Relaxed structures: P-3m1 MgBr2(0001) on Fm-3m ThO2(111)

1 cell of MgBr2(0001) on 1 of ThO2(111), with [2-1-10] along [10-1]; the film is strained by +3.4% and +3.4% in the plane and −2.2% along its normal. The learned potential PET-MAD placed the film on the substrate, for up to three pairs of terminations. DFT then relaxed up to 6 Å on each side of the interface, with the rest of the substrate held and the rest of the film rigid, and the same atoms of each slab alone.

The interface (6 Br, 3 Mg, 12 O and 6 Th atoms), relaxed in r2SCAN+rVV10:
27
Lattice="3.9524 0 0 -1.9762 3.4229 0 0 0 50.4" pbc="T T F"
O 3.948 0.001 7.484
Th 1.973 1.14 8.219
O -0.001 2.284 9.06
O 1.976 1.141 10.57
Th -0.002 2.282 11.388
O 0 0 12.205
O 0 2.282 13.818
Th 0 0 14.625
O 1.976 1.141 15.432
O 0 0 17.046
Th 1.976 1.141 17.852
O 0 2.282 18.659
O 1.976 1.141 20.277
Th 0 2.282 21.083
O 0 0 21.907
O -0.001 2.282 23.458
Th 3.952 0 24.278
O 1.975 1.141 25.039
Br 1.971 3.421 27.774
Mg 1.971 1.139 29.205
Br -0.005 2.28 30.664
Br 1.965 3.418 33.888
Mg 1.965 1.136 35.34
Br -0.011 2.277 36.791
Br 1.958 3.414 40.036
Mg 1.956 1.131 41.486
Br -0.017 2.274 42.946

The strained slab of P-3m1 MgBr2(0001) alone (6 Br and 3 Mg atoms), relaxed in r2SCAN+rVV10:
9
Lattice="3.9524 0 0 -1.9762 3.4229 0 0 0 28.8" pbc="T T F"
Br 1.957 3.418 6.801
Mg 1.956 1.138 8.26
Br -0.02 2.276 9.71
Br 1.961 3.418 12.941
Mg 1.961 1.136 14.392
Br -0.015 2.278 15.844
Br 1.954 3.414 19.088
Mg 1.952 1.132 20.539
Br -0.021 2.275 21.999
